Relaxed structures: SrSnF6

In SrSnF6, one Sn atom in 4 was replaced by Ga, In or Pb. All runs used one cell of 32 atoms, in which the atoms and the lattice relaxed.

SrSnF6 (Fm-3m), relaxed in r2SCAN:
{"group": "Fm-3m", "cell": {"a": 8.756}, "sites": [["F", "24e", 0, 0, 0.275], ["Sn", "4b", 0, 0, 0.5], ["Sr", "4a", 0, 0, 0]]}

SrSnF6 (Fm-3m), relaxed in r2SCAN+rVV10:
{"group": "Fm-3m", "cell": {"a": 8.729}, "sites": [["F", "24e", 0, 0, 0.2746], ["Sn", "4b", 0, 0, 0.5], ["Sr", "4a", 0, 0, 0]]}

Ga substituting for Sn in SrSnF6 (Fm-3m), 1 in 4, spin-polarized, relaxed in r2SCAN:
{"group": "Pm-3m", "cell": {"a": 8.72}, "sites": [["F", "6e", 0, 0, 0.2745], ["F", "6f", 0.2831, 0.5, 0.5], ["F", "12h", 0, 0.2256, 0.5], ["Ga", "1b", 0.5, 0.5, 0.5], ["Sn", "3d", 0, 0, 0.5], ["Sr", "1a", 0, 0, 0], ["Sr", "3c", 0, 0.5, 0.5]]}

Ga substituting for Sn in SrSnF6 (Fm-3m), 1 in 4, spin-polarized, relaxed in PBEsol:
{"group": "Pm-3m", "cell": {"a": 8.705}, "sites": [["F", "6e", 0, 0, 0.2733], ["F", "6f", 0.2818, 0.5, 0.5], ["F", "12h", 0, 0.2269, 0.5], ["Ga", "1b", 0.5, 0.5, 0.5], ["Sn", "3d", 0, 0, 0.5], ["Sr", "1a", 0, 0, 0], ["Sr", "3c", 0, 0.5, 0.5]]}

Ga substituting for Sn in SrSnF6 (Fm-3m), 1 in 4, spin-polarized, relaxed in r2SCAN+rVV10:
{"group": "Pm-3m", "cell": {"a": 8.693}, "sites": [["F", "6e", 0, 0, 0.2741], ["F", "6f", 0.2827, 0.5, 0.5], ["F", "12h", 0, 0.226, 0.5], ["Ga", "1b", 0.5, 0.5, 0.5], ["Sn", "3d", 0, 0, 0.5], ["Sr", "1a", 0, 0, 0], ["Sr", "3c", 0, 0.5, 0.5]]}

In substituting for Sn in SrSnF6 (Fm-3m), 1 in 4, spin-polarized, relaxed in r2SCAN:
{"group": "Pm-3m", "cell": {"a": 8.779}, "sites": [["F", "6e", 0, 0, 0.2753], ["F", "6f", 0.2684, 0.5, 0.5], ["F", "12h", 0, 0.2246, 0.5], ["In", "1b", 0.5, 0.5, 0.5], ["Sn", "3d", 0, 0, 0.5], ["Sr", "1a", 0, 0, 0], ["Sr", "3c", 0, 0.5, 0.5]]}

In substituting for Sn in SrSnF6 (Fm-3m), 1 in 4, spin-polarized, relaxed in PBEsol:
{"group": "Pm-3m", "cell": {"a": 8.797}, "sites": [["F", "6e", 0, 0, 0.2745], ["F", "6f", 0.2657, 0.5, 0.5], ["F", "12h", 0, 0.2251, 0.5], ["In", "1b", 0.5, 0.5, 0.5], ["Sn", "3d", 0, 0, 0.5], ["Sr", "1a", 0, 0, 0], ["Sr", "3c", 0, 0.5, 0.5]]}

In substituting for Sn in SrSnF6 (Fm-3m), 1 in 4, spin-polarized, relaxed in r2SCAN+rVV10:
{"group": "Pm-3m", "cell": {"a": 8.751}, "sites": [["F", "6e", 0, 0, 0.2749], ["F", "6f", 0.2681, 0.5, 0.5], ["F", "12h", 0, 0.225, 0.5], ["In", "1b", 0.5, 0.5, 0.5], ["Sn", "3d", 0, 0, 0.5], ["Sr", "1a", 0, 0, 0], ["Sr", "3c", 0, 0.5, 0.5]]}

In substituting for Sn in SrSnF6 (Fm-3m), 1 in 4, spin-polarized, relaxed in HSE06:
{"group": "Pm-3m", "cell": {"a": 8.793}, "sites": [["F", "6e", 0, 0, 0.2759], ["F", "6f", 0.2687, 0.5, 0.5], ["F", "12h", 0, 0.224, 0.5], ["In", "1b", 0.5, 0.5, 0.5], ["Sn", "3d", 0, 0, 0.5], ["Sr", "1a", 0, 0, 0], ["Sr", "3c", 0, 0.5, 0.5]]}

Pb substituting for Sn in SrSnF6 (Fm-3m), 1 in 4, relaxed in r2SCAN:
{"group": "Pm-3m", "cell": {"a": 8.808}, "sites": [["F", "6e", 0, 0, 0.2757], ["F", "6f", 0.2668, 0.5, 0.5], ["F", "12h", 0, 0.2241, 0.5], ["Pb", "1b", 0.5, 0.5, 0.5], ["Sn", "3d", 0, 0, 0.5], ["Sr", "1a", 0, 0, 0], ["Sr", "3c", 0, 0.5, 0.5]]}

Pb substituting for Sn in SrSnF6 (Fm-3m), 1 in 4, relaxed in PBEsol:
{"group": "Pm-3m", "cell": {"a": 8.792}, "sites": [["F", "6e", 0, 0, 0.2744], ["F", "6f", 0.2656, 0.5, 0.5], ["F", "12h", 0, 0.2254, 0.5], ["Pb", "1b", 0.5, 0.5, 0.5], ["Sn", "3d", 0, 0, 0.5], ["Sr", "1a", 0, 0, 0], ["Sr", "3c", 0, 0.5, 0.5]]}

Pb substituting for Sn in SrSnF6 (Fm-3m), 1 in 4, relaxed in r2SCAN+rVV10:
{"group": "Pm-3m", "cell": {"a": 8.78}, "sites": [["F", "6e", 0, 0, 0.2753], ["F", "6f", 0.2665, 0.5, 0.5], ["F", "12h", 0, 0.2246, 0.5], ["Pb", "1b", 0.5, 0.5, 0.5], ["Sn", "3d", 0, 0, 0.5], ["Sr", "1a", 0, 0, 0], ["Sr", "3c", 0, 0.5, 0.5]]}

Pb substituting for Sn in SrSnF6 (Fm-3m), 1 in 4, relaxed in HSE06:
{"group": "Pm-3m", "cell": {"a": 8.817}, "sites": [["F", "6e", 0, 0, 0.2762], ["F", "6f", 0.2678, 0.5, 0.5], ["F", "12h", 0, 0.2236, 0.5], ["Pb", "1b", 0.5, 0.5, 0.5], ["Sn", "3d", 0, 0, 0.5], ["Sr", "1a", 0, 0, 0], ["Sr", "3c", 0, 0.5, 0.5]]}
